Relaxed surfaces of ZrSiS (P4/nmm)

Miller indices refer to the conventional cell with roughly a = 3.5 Å, c = 8.1 Å. A slab's termination, or an adsorbate's site, needn't be the most stable one. Unless it was free, the lattice is the bulk crystal's, which may come from another functional.

A (001) slab with N added as an adsorbate (1 N, 16 S, 16 Si and 16 Zr atoms), relaxed in r2SCAN with the first 24 atoms held:
49
Lattice="7.0982 0 0 0 7.0982 0 0 0 29.2916" pbc="T T F"
S 2.662 2.662 6.187
S 6.211 2.662 6.187
S 2.662 6.211 6.187
S 6.211 6.211 6.187
Zr 0.887 0.887 7.165
Zr 4.436 0.887 7.165
Zr 0.887 4.436 7.165
Zr 4.436 4.436 7.165
Si 2.662 0.887 9.33
Si 6.211 0.887 9.33
Si 0.887 2.662 9.33
Si 4.436 2.662 9.33
Si 2.662 4.436 9.33
Si 6.211 4.436 9.33
Si 0.887 6.211 9.33
Si 4.436 6.211 9.33
Zr 2.662 2.662 11.52
Zr 6.211 2.662 11.52
Zr 2.662 6.211 11.52
Zr 6.211 6.211 11.52
S 0.887 0.887 12.399
S 4.436 0.887 12.399
S 0.887 4.436 12.399
S 4.436 4.436 12.399
S 2.658 2.659 14.389
S 6.215 2.659 14.389
S 2.661 6.214 14.392
S 6.212 6.214 14.392
Zr 0.887 0.886 15.28
Zr 4.436 0.894 15.273
Zr 0.887 4.435 15.265
Zr 4.436 4.43 15.263
Si 4.436 6.22 17.434
Si 2.658 0.892 17.496
Si 6.214 0.892 17.496
Si 4.436 2.648 17.464
Si 0.887 2.675 17.46
Si 2.661 4.426 17.456
Si 6.211 4.426 17.456
Si 0.887 6.201 17.466
Zr 2.703 6.159 19.644
Zr 6.17 6.159 19.644
Zr 2.589 2.695 19.71
Zr 6.284 2.695 19.71
S 4.436 0.888 20.619
S 4.436 4.418 20.644
S 0.887 4.555 20.609
N 0.887 1.876 20.716
S 0.887 0.244 20.995

A (001) slab (16 S, 16 Si and 16 Zr atoms), relaxed in r2SCAN with the first 24 atoms held:
48
Lattice="7.0982 0 0 0 7.0982 0 0 0 29.2916" pbc="T T F"
S 2.662 2.662 6.187
S 6.211 2.662 6.187
S 2.662 6.211 6.187
S 6.211 6.211 6.187
Zr 0.887 0.887 7.165
Zr 4.436 0.887 7.165
Zr 0.887 4.436 7.165
Zr 4.436 4.436 7.165
Si 2.662 0.887 9.33
Si 6.211 0.887 9.33
Si 0.887 2.662 9.33
Si 4.436 2.662 9.33
Si 2.662 4.436 9.33
Si 6.211 4.436 9.33
Si 0.887 6.211 9.33
Si 4.436 6.211 9.33
Zr 2.662 2.662 11.52
Zr 6.211 2.662 11.52
Zr 2.662 6.211 11.52
Zr 6.211 6.211 11.52
S 0.887 0.887 12.399
S 4.436 0.887 12.399
S 0.887 4.436 12.399
S 4.436 4.436 12.399
S 2.662 2.642 14.394
S 6.211 2.642 14.394
S 2.662 6.191 14.394
S 6.211 6.191 14.394
Zr 0.887 0.862 15.275
Zr 4.436 0.862 15.275
Zr 0.887 4.411 15.274
Zr 4.436 4.411 15.274
Si 2.662 0.854 17.468
Si 6.211 0.854 17.468
Si 0.887 2.629 17.468
Si 4.436 2.629 17.468
Si 2.662 4.404 17.468
Si 6.211 4.404 17.468
Si 0.887 6.178 17.468
Si 4.436 6.178 17.468
Zr 2.662 2.625 19.631
Zr 6.211 2.625 19.631
Zr 2.662 6.173 19.631
Zr 6.211 6.173 19.631
S 0.887 0.849 20.613
S 4.436 0.849 20.611
S 0.887 4.397 20.612
S 4.436 4.399 20.612

A (001) slab (16 S, 16 Si and 16 Zr atoms), relaxed in HSE06+D4 with the first 24 atoms held:
48
Lattice="7.0982 0 0 0 7.0982 0 0 0 29.2916" pbc="T T F"
S 2.662 2.662 6.187
S 6.211 2.662 6.187
S 2.662 6.211 6.187
S 6.211 6.211 6.187
Zr 0.887 0.887 7.165
Zr 4.436 0.887 7.165
Zr 0.887 4.436 7.165
Zr 4.436 4.436 7.165
Si 2.662 0.887 9.33
Si 6.211 0.887 9.33
Si 0.887 2.662 9.33
Si 4.436 2.662 9.33
Si 2.662 4.436 9.33
Si 6.211 4.436 9.33
Si 0.887 6.211 9.33
Si 4.436 6.211 9.33
Zr 2.662 2.662 11.52
Zr 6.211 2.662 11.52
Zr 2.662 6.211 11.52
Zr 6.211 6.211 11.52
S 0.887 0.887 12.399
S 4.436 0.887 12.399
S 0.887 4.436 12.399
S 4.436 4.436 12.399
S 2.662 2.662 14.306
S 6.211 2.662 14.306
S 2.662 6.211 14.306
S 6.211 6.211 14.306
Zr 0.887 0.887 15.157
Zr 4.436 0.887 15.157
Zr 0.887 4.436 15.157
Zr 4.436 4.436 15.157
Si 2.662 0.887 17.319
Si 6.211 0.887 17.319
Si 0.887 2.662 17.319
Si 4.436 2.662 17.319
Si 2.662 4.436 17.319
Si 6.211 4.436 17.319
Si 0.887 6.211 17.319
Si 4.436 6.211 17.319
Zr 2.662 2.662 19.457
Zr 6.211 2.662 19.457
Zr 2.662 6.211 19.457
Zr 6.211 6.211 19.457
S 0.887 0.887 20.402
S 4.436 0.887 20.402
S 0.887 4.436 20.402
S 4.436 4.436 20.402

A (001) slab with N added as an adsorbate (1 N, 16 S, 16 Si and 16 Zr atoms), relaxed in HSE06+D4 with the first 24 atoms held:
49
Lattice="7.0982 0 0 0 7.0982 0 0 0 29.2916" pbc="T T F"
S 2.662 2.662 6.187
S 6.211 2.662 6.187
S 2.662 6.211 6.187
S 6.211 6.211 6.187
Zr 0.887 0.887 7.165
Zr 4.436 0.887 7.165
Zr 0.887 4.436 7.165
Zr 4.436 4.436 7.165
Si 2.662 0.887 9.33
Si 6.211 0.887 9.33
Si 0.887 2.662 9.33
Si 4.436 2.662 9.33
Si 2.662 4.436 9.33
Si 6.211 4.436 9.33
Si 0.887 6.211 9.33
Si 4.436 6.211 9.33
Zr 2.662 2.662 11.52
Zr 6.211 2.662 11.52
Zr 2.662 6.211 11.52
Zr 6.211 6.211 11.52
S 0.887 0.887 12.399
S 4.436 0.887 12.399
S 0.887 4.436 12.399
S 4.436 4.436 12.399
S 2.658 2.66 14.306
S 6.214 2.66 14.306
S 2.662 6.214 14.308
S 6.211 6.214 14.308
Zr 0.887 0.886 15.166
Zr 4.436 0.895 15.158
Zr 0.887 4.437 15.152
Zr 4.436 4.43 15.152
Si 4.436 2.641 17.321
Si 0.887 2.68 17.314
Si 2.656 4.428 17.316
Si 6.217 4.428 17.316
Si 0.887 6.196 17.32
Si 4.436 6.226 17.293
Si 2.661 0.896 17.353
Si 6.212 0.896 17.353
Zr 2.583 2.695 19.546
Zr 6.29 2.695 19.546
Zr 2.709 6.16 19.474
Zr 6.164 6.16 19.474
S 4.436 0.888 20.423
S 0.887 4.568 20.414
N 0.887 1.893 20.532
S 4.436 4.413 20.451
S 0.887 0.261 20.772
